Relaxed structures: monolayer ZrSe3 on Ca2N

The learned potential PET-MAD placed the sheet on the contact. DFT then relaxed the sheet and the contact's outer planes.

The sheet on a slab of the contact (Ca44N22Se36Zr12), relaxed in r2SCAN+rVV10:
114
Lattice="7.5221 5.4483 0 -7.5221 10.8965 0 0 0 31.5683" pbc="T T F"
Ca 0 0 7.002
Ca 0.684 3.467 7.002
Ca 4.103 4.458 7.002
Ca -2.051 5.944 7.002
Ca 1.368 6.934 7.002
Ca 4.787 7.925 7.002
Ca -4.787 8.42 7.002
Ca -1.368 9.411 7.002
Ca 2.051 10.401 7.002
Ca -4.103 11.887 7.002
Ca -0.684 12.878 7.002
N 1.368 1.486 8.175
N -1.368 3.962 8.175
N 2.051 4.953 8.175
N 5.471 5.944 8.175
N -4.103 6.439 8.175
N -0.684 7.429 8.175
N 2.735 8.42 8.175
N -3.419 9.906 8.175
N 0 10.897 8.175
N -2.735 13.373 8.175
N 0.684 14.364 8.175
Ca -0.684 1.981 9.497
Ca 2.735 2.972 9.497
Ca 0 5.448 9.497
Ca 3.419 6.439 9.497
Ca -2.735 7.925 9.497
Ca 0.684 8.915 9.497
Ca 4.103 9.906 9.497
Ca -5.471 10.401 9.497
Ca -2.052 11.392 9.497
Ca 1.368 12.382 9.497
Ca -1.368 14.859 9.497
Ca -1.463 3.927 13.236
Ca 1.958 4.875 13.243
Ca 2.637 8.412 13.242
Ca 1.283 1.38 13.335
Ca 5.385 5.864 13.288
Ca -0.795 7.417 13.305
Ca -4.207 6.448 13.357
Ca -0.097 10.877 13.419
Ca -2.818 13.269 13.394
Ca 0.593 14.299 13.444
Ca -3.511 9.856 13.461
N -0.801 1.931 14.501
N 2.632 2.902 14.541
N -0.09 5.401 14.486
N 3.325 6.391 14.475
N 0.633 8.876 14.535
N 4.021 9.89 14.46
N -2.79 7.883 14.597
N 1.298 12.347 14.644
N -1.48 14.813 14.616
N -5.58 10.353 14.66
N -2.126 11.337 14.677
Ca 0.582 3.398 15.714
Ca 3.966 4.421 15.734
Ca 1.314 6.876 15.657
Ca 4.694 7.929 15.684
Ca -2.106 5.873 15.765
Ca 2.026 10.359 15.815
Ca 7.372 5.456 15.86
Ca -1.388 9.329 15.895
Ca -4.257 11.846 15.928
Ca -0.824 12.869 15.948
Ca -4.88 8.38 15.973
Se 0.93 1.72 18.208
Se -2.943 4.292 18.208
Se -2.954 7.245 18.288
Se -6.64 9.624 18.314
Se -2.997 9.785 18.326
Se -2.82 12.603 18.346
Se 0.897 4.529 18.371
Se 4.637 6.944 18.409
Se 0.795 7.02 18.448
Se 0.74 9.798 18.366
Se 0.889 12.533 18.377
Se 4.713 4.467 18.476
Zr -1.007 3.011 19.851
Zr 2.759 3.048 19.896
Zr 2.736 8.429 19.892
Zr -4.795 8.44 20.016
Zr -1.039 8.459 19.979
Zr -1.016 13.888 19.997
Se -1.062 5.726 20.942
Se 2.744 5.739 20.934
Se -4.786 11.19 20.923
Se 2.741 11.16 20.919
Se 6.553 5.739 20.96
Se -1.036 11.174 20.986
Se 0.852 3.02 21.833
Se 4.639 8.448 21.831
Se 0.866 8.446 21.879
Se -2.905 8.457 21.92
Se -2.916 13.914 21.897
Se 0.857 13.895 21.934
Zr -2.945 5.715 22.95
Zr 0.885 5.729 22.935
Zr 4.6 5.739 22.942
Zr -6.616 11.195 22.961
Zr -2.947 11.188 22.967
Zr 0.895 11.165 22.959
Se 2.735 4.427 24.45
Se -1.022 4.548 24.536
Se -1.023 6.894 24.541
Se 6.503 6.92 24.545
Se -4.782 7.016 24.485
Se 2.743 7.033 24.458
Se 2.743 9.849 24.462
Se -4.783 9.879 24.485
Se -4.786 12.501 24.485
Se -1.025 10.005 24.562
Se -1.019 12.349 24.56
Se -1.019 15.471 24.555
